Relaxed structures from a DFT study of Mn at the coincidence interface of Ru(0001) with N-terminated TiN(111)

They can include metastable forms and reference structures, such as a clean host or a free molecule. Learned potentials proposed many of the starting structures, and made any amorphous part.

A slab (MnN52Ru96Ti39, net moment 4.7 μB), relaxed in r2SCAN with the first 42 atoms held:
188
Lattice="10.8172 0 0 -5.4086 9.368 0 0 0 32.32" pbc="T T F"
Ti 9.144 0.447 12.426
Ti 2.055 4.119 12.426
Ti -0.004 6.265 12.419
Ti 2.906 6.959 12.419
Ti -2.037 8.423 12.426
Ti 0.85 9.132 12.419
Ti 4.148 1.972 12.506
Ti 7.049 2.635 12.461
Ti -0.861 3.333 12.506
Ti 4.997 4.84 12.461
Ti -2.885 5.514 12.461
Ti 5.874 7.683 12.506
Ti 1.251 1.207 12.551
N 6.66 4.33 13.327
N 5.814 1.442 13.391
N 8.689 2.129 13.389
N 3.739 3.672 13.389
N -1.234 5.041 13.391
N 4.582 6.506 13.391
N -3.267 7.187 13.389
N 2.965 0.698 13.546
N 0.834 2.946 13.546
N 1.654 5.78 13.539
N -0.399 7.939 13.539
N 2.498 8.637 13.539
N 5.362 9.345 13.546
Ru 1.289 4.349 15.199
Ru -1.455 8.971 15.199
Ru 3.919 9.037 15.199
Ru 2.671 1.917 15.264
Ru 5.382 1.933 15.306
Ru 8.087 2.047 15.318
Ru -0.074 2.081 15.264
Ru 3.969 4.234 15.318
Ru 6.66 4.33 15.319
Ru -1.444 4.422 15.306
Ru 2.573 6.64 15.287
Ru 5.222 6.634 15.306
Ru -2.895 6.707 15.318
Ru -0.114 6.713 15.287
Ru -4.252 8.99 15.264
Ru 1.293 9.004 15.287
Mn 1.25 7.452 5.199
N 1.645 5.856 6.445
N -0.329 7.909 6.445
N 2.435 8.592 6.445
N 10.813 0.001 6.501
N 2.921 0.724 6.501
N 5.825 1.44 6.485
N 8.733 2.156 6.491
N 0.834 2.896 6.501
N 3.739 3.621 6.491
N 6.659 4.33 6.491
N -1.239 5.052 6.485
N 4.574 6.496 6.485
N -3.312 7.213 6.491
Ti 7.482 0.96 7.247
Ti 3.329 5.301 7.247
Ti -1.652 6.728 7.247
Ti 4.581 0.241 7.252
Ti -0.417 1.688 7.271
Ti 2.501 2.41 7.271
Ti 5.406 3.135 7.26
Ti 8.32 3.842 7.259
Ti 0.422 4.575 7.252
Ti 6.25 6.012 7.259
Ti 4.157 8.174 7.252
Ti -3.742 8.89 7.271
Ti 1.25 7.452 7.698
N 9.152 0.476 8.779
N 1.251 1.207 8.798
N 4.153 1.929 8.778
N 7.086 2.652 8.768
N -0.825 3.36 8.778
N 2.076 4.098 8.779
N 4.993 4.799 8.768
N -2.919 5.538 8.768
N -0.006 6.244 8.775
N 2.926 6.968 8.775
N 5.833 7.701 8.778
N -2.067 8.415 8.779
N 0.832 9.145 8.775
Ti 0.011 0.005 9.941
Ti 2.911 0.735 9.941
Ti 5.823 1.401 9.922
Ti 8.74 2.178 9.909
Ti 0.83 2.881 9.941
Ti 3.756 3.604 9.909
Ti 6.66 4.33 9.89
Ti -1.203 5.07 9.921
Ti 4.54 6.518 9.922
Ti -3.335 7.208 9.909
Ti 1.676 5.748 9.967
Ti -0.438 7.937 9.967
Ti 2.514 8.672 9.967
N 7.494 0.975 11.136
N 5.401 3.139 11.104
N 8.32 3.836 11.104
N 3.337 5.284 11.136
N 6.257 6.015 11.104
N -1.67 6.729 11.135
N 4.572 0.255 11.153
N -0.402 1.691 11.169
N 2.496 2.397 11.168
N 0.414 4.559 11.153
N 1.251 7.452 11.162
N 4.174 8.175 11.153
N -3.75 8.902 11.169
Ru -0.105 0.438 17.336
Ru 2.593 0.418 17.336
Ru 5.294 0.414 17.346
Ru 8.015 0.43 17.336
Ru 1.261 2.765 17.336
Ru -0.085 5.107 17.346
Ru 2.602 5.104 17.335
Ru -1.46 7.456 17.336
Ru 1.25 7.452 17.334
Ru 3.949 7.469 17.346
Ru -1.437 2.775 17.364
Ru 3.951 2.75 17.364
Ru 6.664 2.775 17.373
Ru -2.814 5.112 17.373
Ru 5.309 5.103 17.373
Ru -4.174 7.464 17.364
Ru -0.097 1.991 19.491
Ru 2.603 1.98 19.491
Ru 5.313 1.983 19.484
Ru 8.014 1.993 19.484
Ru -1.455 4.337 19.484
Ru 1.256 4.326 19.472
Ru 3.957 4.322 19.484
Ru 6.658 4.329 19.495
Ru -2.814 6.671 19.484
Ru -0.106 6.671 19.466
Ru 2.603 6.668 19.466
Ru 5.299 6.667 19.484
Ru -4.166 9.015 19.491
Ru -1.46 9.009 19.472
Ru 1.251 9.016 19.466
Ru 3.953 9.02 19.471
Ru -0.106 0.426 21.64
Ru 2.601 0.426 21.64
Ru 5.305 0.423 21.636
Ru 8.009 0.423 21.632
Ru -1.454 2.768 21.634
Ru 1.248 2.77 21.64
Ru 3.951 2.767 21.634
Ru 6.657 2.767 21.639
Ru -2.807 5.112 21.639
Ru -0.102 5.113 21.636
Ru 2.597 5.112 21.632
Ru 5.302 5.111 21.638
Ru -4.162 7.454 21.634
Ru -1.454 7.455 21.632
Ru 1.248 7.452 21.626
Ru 3.949 7.454 21.636
Ru -0.106 1.987 23.771
Ru 2.598 1.987 23.77
Ru 5.302 1.987 23.768
Ru 8.008 1.987 23.768
Ru -1.457 4.329 23.768
Ru 1.246 4.329 23.766
Ru 3.949 4.329 23.768
Ru 6.655 4.33 23.77
Ru -2.81 6.673 23.768
Ru -0.106 6.672 23.767
Ru 2.598 6.671 23.767
Ru 5.302 6.672 23.768
Ru -4.162 9.014 23.771
Ru -1.458 9.014 23.766
Ru 1.247 9.013 23.767
Ru 3.95 9.014 23.766
Ru -0.104 0.426 25.816
Ru 2.599 0.428 25.816
Ru 5.306 0.424 25.813
Ru 8.008 0.425 25.814
Ru -1.457 2.769 25.813
Ru 1.246 2.768 25.816
Ru 3.951 2.767 25.813
Ru 6.656 2.767 25.812
Ru -2.808 5.112 25.812
Ru -0.105 5.114 25.814
Ru 2.598 5.111 25.813
Ru 5.302 5.111 25.812
Ru -4.162 7.453 25.813
Ru -1.456 7.453 25.814
Ru 1.247 7.452 25.811
Ru 3.948 7.451 25.814
